Relaxed crystal structures

DyPdGa2 (Cmcm), relaxed in r2SCAN:
{"group": "Cmcm", "cell": {"a": 4.402, "b": 10.079, "c": 6.56}, "sites": [["Dy", "4c", 0, 0.0889, 0.25], ["Pd", "4c", 0, 0.7992, 0.25], ["Ga", "8f", 0, 0.3728, 0.0544]]}

SmPd2Ga2 (I4/mmm), relaxed in r2SCAN:
{"group": "I4/mmm", "cell": {"a": 4.22, "c": 10.452}, "sites": [["Sm", "2a", 0, 0, 0], ["Pd", "4d", 0, 0.5, 0.25], ["Ga", "4e", 0, 0, 0.3792]]}

NdPdGa3 (I-4m2), relaxed in r2SCAN:
{"group": "I-4m2", "cell": {"a": 4.208, "c": 10.71}, "sites": [["Nd", "2a", 0, 0, 0], ["Pd", "2c", 0, 0.5, 0.25], ["Ga", "2d", 0, 0.5, 0.75], ["Ga", "4e", 0, 0, 0.3844]]}
